Relaxed structures: Pmmm KAuO2(011) on Fd-3m Si(110)

3 cells of KAuO2(011) on 3 of Si(110), with [01-1] along [1-1-2]; the film is strained by +3.7% and −2.0% in the plane and +0.2% along its normal. The learned potential PET-MAD placed the film on the substrate, for up to three pairs of terminations. DFT then relaxed up to 6 Å on each side of the interface, with the rest of the substrate held and the rest of the film rigid, and the same atoms of each slab alone.

The interface (24 Au, 6 H, 24 K, 48 O and 72 Si atoms), relaxed in r2SCAN+rVV10:
174
Lattice="3.8403 5.431 0 -7.6806 5.431 0 0 0 60.48" pbc="T T F"
H 0.008 2.223 6.855
H -5.749 4.58 6.855
H -1.909 4.58 6.855
H 1.932 4.58 6.855
H -3.832 7.654 6.855
H 0.008 7.654 6.855
Si 0.008 1.355 8.071
Si -5.753 5.451 8.07
Si -1.913 5.451 8.07
Si 1.927 5.451 8.07
Si -3.832 6.786 8.071
Si 0.008 6.786 8.071
Si -3.835 2.723 9.971
Si 0.006 2.723 9.971
Si -5.754 4.077 9.969
Si -1.914 4.077 9.969
Si 1.927 4.077 9.969
Si -3.835 8.154 9.971
Si 0.004 1.359 11.883
Si -5.758 5.435 11.885
Si -1.918 5.435 11.885
Si 1.922 5.435 11.885
Si -3.836 6.79 11.883
Si 0.004 6.79 11.883
Si -3.84 2.716 13.798
Si 0 2.716 13.798
Si -5.76 4.073 13.798
Si -1.92 4.073 13.798
Si 1.92 4.073 13.798
Si -3.84 8.146 13.798
Si 0 1.358 15.718
Si -5.76 5.431 15.718
Si -1.92 5.431 15.718
Si 1.92 5.431 15.718
Si -3.84 6.789 15.718
Si 0 6.789 15.718
Si -3.84 2.716 17.638
Si 0 2.716 17.638
Si -5.76 4.073 17.638
Si -1.92 4.073 17.638
Si 1.92 4.073 17.638
Si -3.84 8.146 17.638
Si 0 1.358 19.558
Si -5.76 5.431 19.558
Si -1.92 5.431 19.558
Si 1.92 5.431 19.558
Si -3.84 6.789 19.558
Si 0 6.789 19.558
Si -3.84 2.716 21.478
Si 0 2.716 21.478
Si -5.76 4.073 21.478
Si -1.92 4.073 21.478
Si 1.92 4.073 21.478
Si -3.84 8.146 21.478
Si 0 1.358 23.399
Si -5.76 5.431 23.399
Si -1.92 5.431 23.399
Si 1.92 5.431 23.399
Si -3.84 6.789 23.399
Si 0 6.789 23.399
Si 0.01 2.758 25.293
Si -1.931 4.039 25.295
Si -0.02 8.114 25.342
Si -1.937 9.473 25.298
Si 1.933 4.128 25.35
Si -3.852 8.117 25.352
Si -5.806 5.427 27.177
Si -3.766 6.611 27.201
Si 0.105 1.522 27.283
Si -1.832 5.27 27.267
Si 1.92 5.584 27.261
Si -0.089 6.864 27.35
Si 1.87 3.693 28.634
Si -3.841 7.926 29.109
Si -2.249 9.707 29.178
Si -2.164 3.953 29.255
Si -0.312 8.195 29.315
Si -0.293 2.338 29.549
O 0.81 3.626 29.924
O -1.992 5.098 30.434
O -3.94 7.199 30.571
Au -6.88 5.96 30.793
Au -3.722 5.33 31.495
K 0.178 5.683 31.759
O 0.089 1.881 32.245
K -1.975 8.176 32.179
K -5.378 8.571 32.151
Au -1.652 2.808 32.253
O -5.495 5.449 32.387
O -3.412 3.699 32.569
O -0.981 6.719 34.246
O 1.577 4.923 34.279
O -3.532 8.585 34.334
K -7.3 5.948 34.527
K -4.763 4.143 34.94
Au -0.326 4.949 34.996
Au -2.862 6.789 35.026
Au -5.41 8.629 35.118
K -2.294 2.19 35.183
O 0.338 3.18 35.74
O -2.225 4.987 35.707
O -4.75 6.825 35.773
O -1.218 0.978 37.331
O -3.778 2.788 37.331
O -6.338 4.599 37.331
K -1.213 3.7 38.022
K -3.773 5.511 38.022
Au 0.709 6.415 38.022
K -6.333 7.321 38.022
Au -1.851 8.226 38.022
Au -4.411 10.036 38.022
O 1.356 4.611 38.712
O -1.204 6.421 38.712
O -3.764 8.231 38.712
O -0.186 2.437 40.346
O -2.746 4.248 40.346
O -5.306 6.058 40.346
Au -2.099 2.443 41.037
Au -4.659 4.254 41.037
K -0.181 5.16 41.037
Au -7.22 6.064 41.037
K -2.741 6.97 41.037
K -5.301 8.78 41.037
O 2.388 6.07 41.727
O -0.172 7.88 41.727
O -2.732 9.691 41.727
O 0.846 3.897 43.362
O -1.714 5.707 43.362
O -4.274 7.517 43.362
Au -1.067 3.903 44.052
Au -3.627 5.713 44.052
K 0.851 6.619 44.052
Au -6.188 7.524 44.052
K -1.709 8.429 44.052
K -4.269 10.24 44.052
O -0.42 2.098 44.743
O -2.981 3.909 44.743
O -5.541 5.719 44.743
O 1.878 5.356 46.377
O -0.682 7.166 46.377
O -3.243 8.977 46.377
K -1.957 2.647 47.067
K -4.517 4.458 47.067
Au -0.035 5.362 47.067
K -7.077 6.268 47.067
Au -2.596 7.173 47.067
Au -5.156 8.983 47.067
O 0.612 3.558 47.758
O -1.949 5.368 47.758
O -4.509 7.178 47.758
O -0.905 1.413 49.402
O -3.465 3.223 49.402
O -6.025 5.034 49.402
Au 1.006 6.832 50.031
Au -1.554 8.642 50.031
Au -4.114 10.453 50.031
K -0.914 4.117 50.105
K -3.475 5.928 50.105
K -6.035 7.738 50.105
O 1.644 5.017 50.682
O -0.917 6.828 50.682
O -3.477 8.638 50.682
O 0.232 3.022 52.65
O -2.329 4.833 52.65
O -4.889 6.643 52.65
K 0.22 5.714 53.029
K -2.34 7.525 53.029
K -4.9 9.335 53.029
Au -1.742 2.945 53.141
Au -4.302 4.755 53.141
Au -6.862 6.566 53.141
O -1.149 1.067 53.6
O -3.709 2.878 53.6
O -6.27 4.688 53.6

The strained slab of Pmmm KAuO2(011) alone (24 Au, 24 K and 48 O atoms), relaxed in r2SCAN+rVV10:
96
Lattice="3.8403 5.431 0 -7.6806 5.431 0 0 0 35.84" pbc="T T F"
O 0.602 3.492 6.902
O -1.958 5.303 6.901
O -4.518 7.113 6.901
Au -1.36 3.433 7.374
Au -3.92 5.243 7.374
K 0.524 6.093 7.429
Au -6.481 7.054 7.375
K -2.037 7.904 7.423
K -4.597 9.715 7.429
O -0.774 1.546 7.867
O -3.334 3.357 7.867
O -5.894 5.167 7.867
O 1.645 4.948 9.774
O -0.916 6.758 9.773
O -3.476 8.568 9.774
K -2.201 2.228 10.371
K -4.761 4.037 10.37
Au -0.279 4.943 10.425
K -7.32 5.848 10.372
Au -2.839 6.753 10.425
Au -5.399 8.564 10.425
O 0.357 3.127 11.073
O -2.204 4.937 11.072
O -4.764 6.747 11.072
O -1.157 0.986 12.719
O -3.717 2.796 12.719
O -6.277 4.606 12.719
K -1.152 3.708 13.41
K -3.712 5.518 13.41
Au 0.77 6.423 13.41
K -6.272 7.329 13.41
Au -1.79 8.233 13.41
Au -4.35 10.043 13.41
O 1.417 4.618 14.1
O -1.143 6.429 14.1
O -3.704 8.239 14.1
O -0.125 2.445 15.735
O -2.685 4.255 15.735
O -5.246 6.066 15.735
Au -2.038 2.451 16.425
Au -4.599 4.261 16.425
K -0.12 5.167 16.425
Au -7.159 6.072 16.425
K -2.68 6.978 16.425
K -5.24 8.788 16.425
O 2.449 6.078 17.116
O -0.111 7.888 17.116
O -2.672 9.698 17.116
O 0.907 3.904 18.75
O -1.653 5.715 18.75
O -4.214 7.525 18.75
Au -1.006 3.911 19.44
Au -3.567 5.721 19.44
K 0.912 6.627 19.44
Au -6.127 7.531 19.44
K -1.648 8.437 19.44
K -4.208 10.247 19.44
O -0.36 2.106 20.131
O -2.92 3.916 20.131
O -5.48 5.727 20.131
O 1.939 5.364 21.765
O -0.622 7.174 21.765
O -3.182 8.985 21.765
K -1.896 2.655 22.455
K -4.456 4.465 22.455
Au 0.025 5.37 22.455
K -7.017 6.276 22.455
Au -2.535 7.18 22.455
Au -5.095 8.991 22.455
O 0.672 3.566 23.146
O -1.888 5.376 23.146
O -4.448 7.186 23.146
O -0.844 1.421 24.79
O -3.404 3.231 24.79
O -5.964 5.041 24.79
Au 1.067 6.839 25.419
Au -1.493 8.65 25.419
Au -4.053 10.46 25.419
K -0.854 4.125 25.494
K -3.414 5.936 25.494
K -5.974 7.746 25.494
O 1.704 5.025 26.07
O -0.856 6.835 26.07
O -3.416 8.646 26.07
O 0.292 3.03 28.038
O -2.268 4.84 28.038
O -4.828 6.651 28.038
K 0.281 5.722 28.417
K -2.279 7.532 28.417
K -4.839 9.343 28.417
Au -1.681 2.953 28.529
Au -4.241 4.763 28.529
Au -6.802 6.574 28.529
O -1.088 1.075 28.988
O -3.649 2.885 28.988
O -6.209 4.696 28.988
